Relaxed structures from a DFT study of the basal 30° Shockley partial in ZnO (P63mc)

They can include metastable forms and reference structures, such as a clean host or a free molecule. Learned potentials proposed many of the starting structures, and made any amorphous part.

A clean dipole's atoms and cell (142 O and 142 Zn atoms), relaxed in r2SCAN:
284
Lattice="17.2841 -15.5982 0.4216 16.4587 15.5982 -0.8907 0 0 6.4705" pbc="T T T"
Zn 24.179 7.967 -0.575
O 24.063 5.115 -0.515
O 20.413 2.368 -0.365
Zn 24.165 3.012 -0.447
O 12.83 4.813 -0.36
O 18.428 4.891 -0.359
Zn 20.301 5.486 -0.417
O 9.152 7.464 -0.402
O 20.261 7.481 -0.444
Zn 12.82 8.141 -0.358
Zn 18.389 8.083 -0.374
Zn 20.274 10.646 -0.418
O 24.197 -0.217 -0.26
Zn 18.546 2.909 -0.316
Zn 14.706 5.488 -0.341
O 14.674 7.453 -0.347
O 12.836 10.091 -0.327
O 18.42 10.065 -0.342
Zn 14.685 10.749 -0.312
Zn 18.52 13.257 -0.284
O 20.837 -2.832 -0.153
Zn 18.981 -2.229 -0.167
O 18.725 -0.268 -0.231
Zn 15.017 0.27 -0.215
Zn 20.63 0.379 -0.246
O 14.802 12.705 -0.248
O 24.592 -5.478 -0.064
Zn 24.6 -2.056 -0.089
Zn 26.435 -4.726 0.045
O 26.445 -2.782 0.133
Zn 30.174 -2.179 0.167
O 7.717 -5.46 0.29
Zn 7.72 -3.135 0.273
O 30.496 -0.248 0.339
Zn 28.512 0.418 0.351
O 3.947 -2.966 0.506
O 28.844 2.401 0.628
Zn 5.691 0.375 0.744
O 2.316 -0.366 0.788
Zn 0.408 0.318 0.802
Zn 27.016 3.033 0.885
O 27.107 5.199 0.886
O 6.32 2.142 1.031
Zn 4.401 2.932 0.997
O 23.118 7.652 1.036
Zn 6.399 5.503 1.095
Zn 23.128 5.579 1.099
O 23.229 2.437 1.158
O 10.059 4.827 1.201
O 21.261 4.966 1.201
O 17.46 7.472 1.243
Zn 21.196 8.031 1.177
Zn 10.055 8.185 1.216
O 21.216 10.04 1.2
O 11.945 2.164 1.301
O 17.594 2.293 1.3
Zn 10.12 2.907 1.26
Zn 15.734 2.88 1.318
Zn 21.372 2.958 1.255
O 15.625 4.85 1.277
Zn 11.935 5.514 1.257
Zn 17.496 5.493 1.258
O 11.902 7.462 1.26
Zn 15.593 8.109 1.271
O 15.62 10.077 1.304
Zn 17.474 10.69 1.276
Zn 11.915 10.802 1.291
O 17.606 12.663 1.333
O 17.997 -13.326 1.396
Zn 16.103 -12.658 1.427
O 10.296 -0.472 1.44
O 15.923 -0.324 1.403
O 21.504 -0.207 1.372
Zn 12.272 0.214 1.423
Zn 17.813 0.32 1.385
Zn 23.49 0.433 1.358
Zn 15.711 13.331 1.369
O 16.257 -10.689 1.501
O 21.815 -10.746 1.474
Zn 18.105 -10.06 1.467
O 18.143 -8.095 1.498
Zn 16.27 -7.464 1.523
Zn 21.841 -7.424 1.51
O 16.247 -5.487 1.519
O 21.82 -5.476 1.505
Zn 18.115 -4.836 1.493
O 12.368 -2.983 1.516
O 18.015 -2.869 1.451
O 23.648 -2.834 1.524
Zn 16.15 -2.296 1.467
Zn 21.818 -2.142 1.465
Zn 12.52 -10.06 1.577
O 12.534 -8.054 1.587
O 23.689 -8.148 1.557
Zn 12.463 -4.998 1.583
Zn 23.686 -4.761 1.553
Zn 10.498 -2.499 1.596
Zn 10.601 -7.749 1.732
O 10.621 -5.652 1.696
O 27.339 -5.466 1.662
O 29.281 -2.863 1.786
Zn 27.374 -2.049 1.752
Zn 6.636 -5.245 1.904
O 6.719 -3.084 1.877
O 33.276 -0.311 1.95
O 27.788 -0.219 1.972
Zn 31.363 0.357 1.956
Zn 4.89 -2.442 2.127
Zn 29.774 2.96 2.249
O 5.126 -0.438 2.374
Zn 3.153 0.272 2.405
O 26.034 3.048 2.495
Zn 26.03 5.336 2.503
O 3.526 2.207 2.607
Zn 7.282 2.816 2.66
O 7.303 4.763 2.711
O 24.063 5.115 2.72
Zn 24.179 7.967 2.66
Zn 24.165 3.012 2.788
Zn 9.143 5.524 2.818
Zn 20.301 5.486 2.818
O 9.152 7.464 2.833
O 20.261 7.481 2.791
Zn 20.274 10.646 2.817
O 9.159 2.15 2.866
O 14.774 2.236 2.934
O 20.413 2.369 2.87
Zn 12.923 2.858 2.923
Zn 18.546 2.909 2.919
O 12.83 4.813 2.876
O 18.428 4.891 2.876
Zn 14.706 5.488 2.894
O 14.674 7.453 2.888
Zn 12.82 8.141 2.878
Zn 18.389 8.083 2.862
O 12.836 10.091 2.909
O 18.42 10.065 2.893
Zn 14.685 10.749 2.923
O 15.197 -13.274 3.042
Zn 18.897 -12.682 3.017
O 13.121 -0.403 3.04
O 18.725 -0.268 3.004
O 24.197 -0.217 2.976
Zn 15.017 0.27 3.02
Zn 20.63 0.379 2.989
O 14.802 12.705 2.988
Zn 18.52 13.257 2.951
O 19.043 -10.729 3.084
Zn 15.314 -10.059 3.117
Zn 20.885 -10.049 3.092
O 15.344 -8.079 3.14
O 20.921 -8.103 3.128
Zn 19.059 -7.431 3.115
O 19.042 -5.469 3.111
Zn 15.306 -4.894 3.135
Zn 20.916 -4.786 3.122
O 15.198 -2.912 3.085
O 20.837 -2.832 3.082
Zn 13.323 -2.402 3.132
Zn 18.981 -2.229 3.068
Zn 24.601 -2.056 3.147
Zn 9.749 0.355 3.063
O 13.468 -10.656 3.203
Zn 13.462 -7.489 3.205
Zn 24.589 -7.419 3.174
O 13.438 -5.496 3.202
O 24.592 -5.478 3.171
O 9.592 -3.105 3.215
O 9.561 -8.07 3.348
Zn 9.691 -5.209 3.309
Zn 26.435 -4.726 3.28
O 26.445 -2.782 3.369
Zn 30.174 -2.179 3.403
O 7.717 -5.46 3.526
Zn 7.72 -3.135 3.509
O 30.496 -0.248 3.574
Zn 28.512 0.418 3.587
O 3.947 -2.966 3.741
O 28.844 2.401 3.863
O 2.316 -0.365 4.024
Zn 0.408 0.318 4.037
Zn 5.691 0.375 3.979
Zn 27.015 3.033 4.121
O 27.107 5.199 4.121
Zn 4.401 2.932 4.232
O 6.32 2.142 4.266
Zn 6.399 5.503 4.331
Zn 23.128 5.579 4.335
O 23.118 7.652 4.271
O 23.229 2.437 4.394
O 10.059 4.827 4.436
O 21.261 4.966 4.436
Zn 21.196 8.031 4.412
O 21.216 10.04 4.435
O 11.945 2.164 4.537
O 17.594 2.293 4.535
Zn 10.12 2.907 4.495
Zn 21.372 2.958 4.49
O 15.625 4.849 4.512
Zn 11.935 5.514 4.492
Zn 17.496 5.493 4.494
O 11.902 7.462 4.495
O 17.46 7.472 4.478
Zn 15.593 8.109 4.506
Zn 10.055 8.185 4.451
O 15.62 10.077 4.54
Zn 17.474 10.69 4.511
Zn 11.915 10.802 4.526
O 17.997 -13.326 4.631
O 15.923 -0.324 4.638
O 21.504 -0.207 4.608
Zn 17.813 0.32 4.621
Zn 23.49 0.433 4.594
Zn 15.734 2.88 4.553
O 17.606 12.663 4.569
Zn 15.711 13.331 4.605
Zn 16.103 -12.658 4.662
O 16.257 -10.689 4.736
O 21.815 -10.746 4.709
Zn 18.105 -10.06 4.702
O 18.143 -8.095 4.733
Zn 21.841 -7.424 4.746
O 21.82 -5.476 4.74
Zn 18.115 -4.836 4.729
O 18.015 -2.869 4.686
Zn 16.15 -2.296 4.702
Zn 21.818 -2.142 4.7
O 10.296 -0.472 4.675
Zn 12.272 0.214 4.658
Zn 12.52 -10.06 4.812
O 12.534 -8.054 4.823
O 23.689 -8.148 4.792
Zn 16.27 -7.464 4.758
O 16.247 -5.487 4.754
Zn 12.463 -4.998 4.818
Zn 23.686 -4.761 4.788
O 12.368 -2.983 4.751
O 23.648 -2.834 4.759
Zn 10.498 -2.499 4.832
O 10.621 -5.652 4.932
O 27.339 -5.466 4.897
Zn 10.601 -7.749 4.967
O 29.281 -2.863 5.021
Zn 27.374 -2.049 4.987
Zn 6.636 -5.246 5.139
O 6.719 -3.084 5.113
O 33.276 -0.311 5.186
O 27.788 -0.219 5.207
Zn 31.363 0.357 5.192
Zn 4.89 -2.441 5.362
Zn 29.774 2.96 5.484
O 5.126 -0.438 5.61
Zn 3.153 0.272 5.64
O 26.034 3.048 5.73
Zn 26.03 5.336 5.738
O 3.526 2.207 5.842
Zn 7.282 2.816 5.895
O 7.303 4.763 5.946
O 9.159 2.15 6.102
Zn 9.143 5.524 6.053
O 14.774 2.236 6.169
Zn 12.923 2.858 6.158
O 15.197 -13.274 6.277
Zn 18.897 -12.682 6.252
O 19.043 -10.729 6.32
Zn 20.885 -10.049 6.327
O 19.042 -5.469 6.347
O 15.197 -2.912 6.32
O 13.121 -0.403 6.275
Zn 9.749 0.355 6.299
O 13.468 -10.656 6.439
Zn 15.314 -10.059 6.352
O 15.344 -8.079 6.375
O 20.921 -8.103 6.363
Zn 13.462 -7.489 6.441
Zn 19.059 -7.431 6.35
Zn 24.589 -7.419 6.41
O 13.438 -5.496 6.437
Zn 15.306 -4.894 6.371
Zn 20.916 -4.786 6.358
Zn 13.323 -2.402 6.367
Zn 9.691 -5.209 6.544
O 9.592 -3.105 6.45
O 9.561 -8.07 6.584
